Relaxed structures: Im-3m Li(110) on Fm-3m Fe3Si(110)

8 cells of Li(110) on 3 of Fe3Si(110), with [001] along [1-1-2]; the film is strained by −1.1% and −1.1% in the plane and +0.7% along its normal. The learned potential PET-MAD placed the film on the substrate, for up to three pairs of terminations. DFT then relaxed up to 6 Å on each side of the interface, with the rest of the substrate held and the rest of the film rigid, and the same atoms of each slab alone.

The interface (Fe54Li40Si18), relaxed in r2SCAN+rVV10:
112
Lattice="3.9658 5.6085 0 -7.9316 5.6085 0 0 0 35.84" pbc="T T F"
Fe 0 1.402 6.895
Fe -1.983 2.804 6.895
Fe 1.983 2.804 6.895
Fe -3.966 4.206 6.895
Fe 0 4.206 6.895
Si -5.949 5.609 6.895
Si -1.983 5.608 6.895
Si 1.983 5.608 6.895
Fe -3.966 7.011 6.895
Fe 0 7.011 6.895
Fe -1.983 8.413 6.895
Fe -3.966 9.815 6.895
Fe 0 0 8.878
Fe -1.983 1.402 8.878
Si -3.966 2.804 8.878
Si 0 2.804 8.878
Fe -5.949 4.206 8.878
Fe -1.983 4.206 8.878
Fe 1.983 4.206 8.878
Fe -3.966 5.608 8.878
Fe 0 5.608 8.878
Fe -5.949 7.011 8.878
Fe -1.983 7.011 8.878
Si -3.966 8.413 8.878
Fe 0 1.402 10.861
Fe -1.983 2.804 10.861
Fe 1.983 2.804 10.861
Fe -3.966 4.206 10.861
Fe 0 4.206 10.861
Si -5.949 5.609 10.861
Si -1.983 5.608 10.861
Si 1.983 5.608 10.861
Fe -3.966 7.011 10.861
Fe 0 7.011 10.861
Fe -1.983 8.413 10.861
Fe -3.966 9.815 10.861
Fe 0 0.011 12.83
Si 0.004 2.806 12.845
Fe -3.966 5.604 12.83
Fe -0.001 5.609 12.826
Si -0.005 8.414 12.848
Fe -1.983 1.408 12.86
Fe -5.952 4.211 12.865
Fe -1.985 4.204 12.861
Fe 1.984 4.214 12.853
Fe -5.946 7.011 12.864
Fe -1.984 7.007 12.854
Si -3.966 8.415 12.852
Fe 0.006 1.412 14.82
Fe -1.986 2.806 14.849
Fe 1.991 2.82 14.841
Fe -3.977 4.211 14.819
Fe 0.008 4.22 14.802
Fe -3.971 6.988 14.8
Fe -0.011 6.998 14.8
Fe -1.989 8.403 14.843
Fe -3.957 9.848 14.8
Si -5.948 5.618 14.892
Si -1.993 5.603 14.878
Si 1.99 5.621 14.873
Fe -0.004 5.601 16.713
Si -3.968 8.417 16.657
Si 0.03 8.38 16.737
Si -0.033 2.847 16.759
Fe -7.877 5.624 16.753
Fe -4.014 5.601 16.76
Fe -1.964 1.414 16.94
Fe -2.016 4.207 16.933
Fe 2.006 4.198 16.956
Fe -2 7.048 16.963
Fe -5.947 7.12 16.95
Fe -1.986 9.731 16.956
Li -3.872 8.486 19.128
Li -1.874 2.86 19.192
Li 1.007 2.877 19.17
Li 2.956 5.634 19.171
Li -5.909 5.664 19.16
Li -2.848 5.676 19.169
Li 0.065 5.729 19.201
Li -0.834 8.535 19.161
Li -0.064 1.566 21.738
Li -4.014 4.404 21.742
Li 1.909 4.38 21.725
Li -5.02 7.211 21.705
Li -2.014 7.207 21.696
Li -3.027 9.981 21.73
Li -1.053 4.378 21.758
Li 0.953 7.208 21.769
Li -2.034 2.987 24.283
Li 0.94 2.987 24.283
Li -6 5.791 24.283
Li -3.025 5.791 24.283
Li -0.051 5.791 24.283
Li 2.923 5.791 24.283
Li -4.017 8.595 24.283
Li -1.043 8.595 24.283
Li -0.046 1.589 26.71
Li -4.012 4.393 26.71
Li -1.038 4.393 26.71
Li 1.937 4.393 26.71
Li -5.003 7.197 26.71
Li -2.029 7.197 26.71
Li 0.945 7.197 26.71
Li -3.021 10.001 26.71
Li -2.043 3.005 29.082
Li 0.931 3.005 29.082
Li -6.009 5.809 29.082
Li -3.034 5.809 29.082
Li -0.06 5.809 29.082
Li 2.914 5.809 29.082
Li -4.026 8.614 29.082
Li -1.052 8.613 29.082

The strained slab of Im-3m Li(110) alone (Li40), relaxed in r2SCAN+rVV10:
40
Lattice="3.9658 5.6085 0 -7.9316 5.6085 0 0 0 23.04" pbc="T T F"
Li -2.063 3.034 6.662
Li 0.914 3.022 6.655
Li -6.032 5.824 6.656
Li -3.058 5.838 6.656
Li -0.081 5.826 6.661
Li 2.889 5.837 6.657
Li -4.047 8.642 6.657
Li -1.07 8.63 6.658
Li -0.042 1.591 9.052
Li -4.001 4.396 9.051
Li -1.026 4.396 9.056
Li 1.946 4.394 9.051
Li -4.999 7.197 9.051
Li -2.023 7.197 9.052
Li 0.949 7.2 9.055
Li -3.009 10.001 9.053
Li -2.045 2.997 11.52
Li 0.929 2.997 11.52
Li -6.011 5.801 11.52
Li -3.037 5.801 11.52
Li -0.062 5.801 11.52
Li 2.912 5.801 11.52
Li -4.028 8.606 11.52
Li -1.054 8.606 11.52
Li -0.057 1.599 13.947
Li -4.023 4.403 13.947
Li -1.049 4.403 13.947
Li 1.926 4.403 13.947
Li -5.014 7.207 13.947
Li -2.04 7.207 13.947
Li 0.934 7.207 13.947
Li -3.032 10.012 13.947
Li -2.054 3.015 16.319
Li 0.92 3.015 16.319
Li -6.02 5.819 16.319
Li -3.045 5.819 16.319
Li -0.071 5.819 16.319
Li 2.903 5.819 16.319
Li -4.037 8.624 16.319
Li -1.062 8.624 16.319
